Relaxed structures: Pnma Sr2Si(001) on P-3m1 CaZn2As2(10-11)

3 cells of Sr2Si(001) on 4 of CaZn2As2(10-11), with [100] along [1-210]; the film is strained by +2.2% and +1.9% in the plane and −1.4% along its normal. The learned potential PET-MAD placed the film on the substrate, for up to three pairs of terminations. DFT then relaxed up to 6 Å on each side of the interface, with the rest of the substrate held and the rest of the film rigid, and the same atoms of each slab alone.

The interface (56 As, 28 Ca, 30 Si, 60 Sr and 56 Zn atoms), relaxed in r2SCAN+rVV10:
230
Lattice="-8.2672 0 0 0 -15.6584 0 0 0 57.6" pbc="T T F"
Zn -4.137 -13.222 6.796
Zn -0.004 -13.222 6.796
Zn -6.204 -5.393 6.796
Zn -2.071 -5.393 6.796
As -6.205 -11.954 6.915
As -2.072 -11.954 6.915
As -4.138 -4.125 6.915
As -0.005 -4.125 6.915
Ca -4.143 -9.839 7.238
Ca -0.009 -9.839 7.238
Ca -6.209 -2.01 7.238
Ca -2.076 -2.01 7.238
As -4.142 -15.559 7.361
As -0.009 -15.559 7.361
As -6.209 -7.73 7.361
As -2.076 -7.73 7.361
Zn -6.207 -14.426 8.265
Zn -2.074 -14.426 8.265
Zn -4.141 -6.597 8.265
Zn -0.007 -6.597 8.265
Zn -6.2 -11.597 9.417
Zn -2.067 -11.597 9.417
Zn -4.133 -3.768 9.417
Zn 0 -3.768 9.417
As -4.136 -10.344 10.146
As -0.003 -10.344 10.146
As -6.203 -2.515 10.146
As -2.069 -2.515 10.146
Ca -6.205 -8.187 10.386
Ca -2.071 -8.187 10.386
Ca -4.138 -0.358 10.386
Ca -0.004 -0.358 10.386
As -6.203 -13.87 10.669
As -2.07 -13.87 10.669
As -4.136 -6.041 10.669
As -0.003 -6.041 10.669
Zn -4.134 -12.633 11.332
Zn 0 -12.633 11.332
Zn -6.2 -4.803 11.332
Zn -2.067 -4.803 11.332
Zn -4.134 -9.928 12.625
Zn 0 -9.928 12.625
Zn -6.2 -2.099 12.625
Zn -2.067 -2.099 12.625
As -6.2 -8.695 13.333
As -2.067 -8.695 13.333
As -4.134 -0.866 13.333
As 0 -0.866 13.333
Ca -6.2 -14.376 13.571
Ca -2.067 -14.376 13.571
Ca -4.134 -6.547 13.571
Ca 0 -6.547 13.571
As -4.134 -12.228 13.808
As 0 -12.228 13.808
As -6.2 -4.399 13.808
As -2.067 -4.399 13.808
Zn -6.2 -10.996 14.516
Zn -2.067 -10.996 14.516
Zn -4.134 -3.167 14.516
Zn 0 -3.167 14.516
Zn -6.2 -8.291 15.809
Zn -2.067 -8.291 15.809
Zn -4.134 -0.462 15.809
Zn 0 -0.462 15.809
As -6.2 -14.888 16.517
As -2.067 -14.888 16.517
As -4.134 -7.059 16.517
As 0 -7.059 16.517
Ca -4.134 -12.74 16.754
Ca 0 -12.74 16.754
Ca -6.2 -4.91 16.754
Ca -2.067 -4.91 16.754
As -6.2 -10.591 16.992
As -2.067 -10.591 16.992
As -4.134 -2.762 16.992
As 0 -2.762 16.992
Zn -4.134 -9.359 17.7
Zn 0 -9.359 17.7
Zn -6.2 -1.53 17.7
Zn -2.067 -1.53 17.7
Zn -6.2 -14.483 18.992
Zn -2.067 -14.483 18.992
Zn -4.134 -6.654 18.992
Zn 0 -6.654 18.992
As -4.134 -13.251 19.701
As 0 -13.251 19.701
As -6.2 -5.422 19.701
As -2.067 -5.422 19.701
Ca -6.2 -11.103 19.938
Ca -2.067 -11.103 19.938
Ca -4.134 -3.274 19.938
Ca 0 -3.274 19.938
As -4.134 -8.955 20.175
As 0 -8.955 20.175
As -6.2 -1.125 20.175
As -2.067 -1.125 20.175
Zn -4.134 -15.551 20.883
Zn 0 -15.551 20.883
Zn -6.2 -7.722 20.883
Zn -2.067 -7.722 20.883
Zn -4.134 -12.846 22.176
Zn 0 -12.846 22.176
Zn -6.2 -5.017 22.176
Zn -2.067 -5.017 22.176
As -2.056 -11.559 22.809
As -8.25 -3.804 22.861
As -4.138 -3.77 22.886
As -6.226 -11.66 23.009
Ca -4.159 -9.511 23.135
Ca -8.257 -9.469 23.155
Ca -6.187 -1.619 23.165
Ca -2.058 -1.65 23.165
As -6.214 -7.323 23.313
As -2.085 -7.309 23.315
As -4.114 -15.151 23.365
As -8.255 -15.141 23.351
Zn -2.057 -13.884 24.012
Zn -4.162 -6.057 24.005
Zn -0.014 -6.079 24.077
Zn -6.173 -13.99 24.195
Zn -1.85 -11.219 25.236
Zn -0.06 -3.258 25.259
Zn -4.047 -3.289 25.359
Zn -6.474 -11.365 25.56
Ca -6.218 -7.763 26.127
Ca -2.174 -7.73 26.105
As -4.202 -9.983 26.18
As -2.011 -2.238 26.216
Ca -0.109 -15.587 26.261
As -0.029 -9.846 26.344
As -6.201 -2.063 26.27
Ca -3.833 -15.627 26.387
As -1.955 -13.368 26.428
Zn -6.278 -4.464 26.44
As -4.205 -5.693 26.494
Zn -4.121 -12.435 26.634
As -0.073 -5.693 26.579
As -6.185 -13.651 26.727
Zn -2.246 -4.555 27.589
Zn -2.23 -10.35 27.772
Sr -0.108 -12.67 28.823
Sr -0.13 -2.52 28.898
Sr -0.206 -7.603 29.185
Sr -5.206 -10.224 29.429
Si -1.989 -15.459 29.524
Sr -5.179 -4.996 29.547
Sr -5.427 -15.362 29.606
Si -2.027 -4.991 29.93
Si -2.07 -10.174 30.045
Sr -2.946 -12.934 31.208
Sr -2.975 -2.281 31.202
Si -6.185 -7.624 31.311
Si -6.159 -12.748 31.375
Sr -3.052 -7.559 31.367
Si -6.177 -2.39 31.388
Sr -0.11 -15.434 32.06
Sr -8.215 -10.245 32.24
Sr -0.015 -4.902 32.22
Sr -4.218 -10.301 33.48
Sr -4.226 -4.863 33.532
Sr -4.275 -15.437 33.582
Si -1.999 -12.831 34.256
Si -1.999 -7.612 34.256
Si -1.999 -2.392 34.256
Sr -7.001 -12.801 34.452
Sr -7.001 -7.581 34.452
Sr -7.001 -2.362 34.452
Sr -1.23 -15.44 35.94
Sr -1.23 -10.221 35.94
Sr -1.23 -5.001 35.94
Si -6.228 -15.408 36.133
Si -6.228 -10.189 36.133
Si -6.228 -4.969 36.133
Sr -3.965 -12.834 36.838
Sr -3.965 -7.614 36.838
Sr -3.965 -2.395 36.838
Sr -8.095 -12.838 38.266
Sr -8.095 -7.619 38.266
Sr -8.095 -2.399 38.266
Si -2.092 -15.409 38.973
Si -2.092 -10.19 38.973
Si -2.092 -4.971 38.973
Sr -5.357 -15.434 39.162
Sr -5.357 -10.215 39.162
Sr -5.357 -4.996 39.162
Sr -2.865 -12.797 40.654
Sr -2.865 -7.578 40.654
Sr -2.865 -2.359 40.654
Si -6.135 -12.826 40.847
Si -6.135 -7.607 40.847
Si -6.135 -2.387 40.847
Sr -0.133 -15.404 41.555
Sr -0.133 -10.184 41.555
Sr -0.133 -4.965 41.555
Sr -4.268 -15.406 42.977
Sr -4.268 -10.186 42.977
Sr -4.268 -4.967 42.977
Si -1.999 -12.831 43.684
Si -1.999 -7.612 43.684
Si -1.999 -2.392 43.684
Sr -7.001 -12.801 43.881
Sr -7.001 -7.581 43.881
Sr -7.001 -2.362 43.881
Sr -1.23 -15.44 45.368
Sr -1.23 -10.221 45.368
Sr -1.23 -5.001 45.368
Si -6.228 -15.408 45.562
Si -6.228 -10.189 45.562
Si -6.228 -4.969 45.562
Sr -4.024 -12.821 46.268
Sr -4.024 -7.602 46.268
Sr -4.024 -2.382 46.268
Sr -8.194 -12.834 47.721
Sr -8.194 -7.615 47.721
Sr -8.194 -2.395 47.721
Si -2.042 -15.433 48.544
Si -2.042 -10.214 48.544
Si -2.042 -4.995 48.544
Sr -5.255 -15.434 48.551
Sr -5.255 -10.214 48.551
Sr -5.255 -4.995 48.551
Si -6.204 -12.824 50.092
Si -6.204 -7.605 50.092
Si -6.204 -2.385 50.092
Sr -3.069 -12.824 50.274
Sr -3.069 -7.604 50.274
Sr -3.069 -2.385 50.274
Sr -7.909 -15.435 50.844
Sr -7.909 -10.216 50.844
Sr -7.909 -4.996 50.844

The strained slab of Pnma Sr2Si(001) alone (30 Si and 60 Sr atoms), relaxed in r2SCAN+rVV10:
90
Lattice="-8.2672 0 0 0 -15.6584 0 0 0 35.84" pbc="T T F"
Sr -0.331 -12.794 6.981
Sr -0.33 -7.575 6.983
Sr -0.33 -2.356 6.983
Sr -5.173 -15.406 7.587
Sr -5.173 -10.186 7.587
Sr -5.174 -4.967 7.588
Si -2.01 -15.405 7.748
Si -2.01 -10.186 7.75
Si -2.011 -4.967 7.75
Si -6.199 -12.794 9.298
Sr -2.974 -12.797 9.284
Si -6.198 -7.575 9.299
Sr -2.974 -7.578 9.284
Si -6.198 -2.356 9.299
Sr -2.974 -2.358 9.284
Sr -0.044 -15.399 10.127
Sr -0.044 -10.181 10.128
Sr -0.046 -4.961 10.129
Sr -4.218 -15.41 11.577
Sr -4.217 -10.191 11.577
Sr -4.218 -4.971 11.576
Si -2.009 -12.82 12.271
Si -2.009 -7.6 12.271
Si -2.009 -2.381 12.271
Sr -7.011 -12.79 12.468
Sr -7.011 -7.57 12.468
Sr -7.011 -2.351 12.468
Sr -1.24 -15.429 13.955
Sr -1.24 -10.21 13.955
Sr -1.24 -4.99 13.955
Si -6.238 -15.397 14.149
Si -6.238 -10.177 14.149
Si -6.238 -4.958 14.149
Sr -3.975 -12.822 14.853
Sr -3.975 -7.603 14.853
Sr -3.975 -2.383 14.853
Sr -8.105 -12.827 16.281
Sr -8.105 -7.607 16.281
Sr -8.105 -2.388 16.281
Si -2.103 -15.398 16.988
Si -2.103 -10.179 16.988
Si -2.103 -4.959 16.988
Sr -5.367 -15.423 17.178
Sr -5.367 -10.204 17.178
Sr -5.367 -4.984 17.178
Sr -2.875 -12.786 18.669
Sr -2.875 -7.567 18.669
Sr -2.875 -2.347 18.669
Si -6.145 -12.815 18.862
Si -6.145 -7.596 18.862
Si -6.145 -2.376 18.862
Sr -0.143 -15.393 19.57
Sr -0.143 -10.173 19.57
Sr -0.143 -4.954 19.57
Sr -4.278 -15.394 20.992
Sr -4.278 -10.175 20.992
Sr -4.278 -4.955 20.992
Si -2.009 -12.82 21.7
Si -2.009 -7.6 21.7
Si -2.009 -2.381 21.7
Sr -7.011 -12.79 21.897
Sr -7.011 -7.57 21.897
Sr -7.011 -2.351 21.897
Sr -1.24 -15.429 23.384
Sr -1.24 -10.21 23.384
Sr -1.24 -4.99 23.384
Si -6.238 -15.397 23.577
Si -6.238 -10.177 23.577
Si -6.238 -4.958 23.577
Sr -4.035 -12.81 24.284
Sr -4.035 -7.59 24.284
Sr -4.035 -2.371 24.284
Sr -8.204 -12.823 25.737
Sr -8.204 -7.604 25.737
Sr -8.204 -2.384 25.737
Sr -5.265 -15.422 26.566
Si -2.052 -15.422 26.56
Sr -5.265 -10.203 26.566
Si -2.052 -10.203 26.56
Sr -5.265 -4.984 26.566
Si -2.052 -4.983 26.56
Si -6.214 -12.813 28.107
Si -6.214 -7.593 28.107
Si -6.214 -2.374 28.107
Sr -3.079 -12.812 28.289
Sr -3.079 -7.593 28.289
Sr -3.079 -2.373 28.289
Sr -7.919 -15.424 28.86
Sr -7.919 -10.205 28.86
Sr -7.919 -4.985 28.86
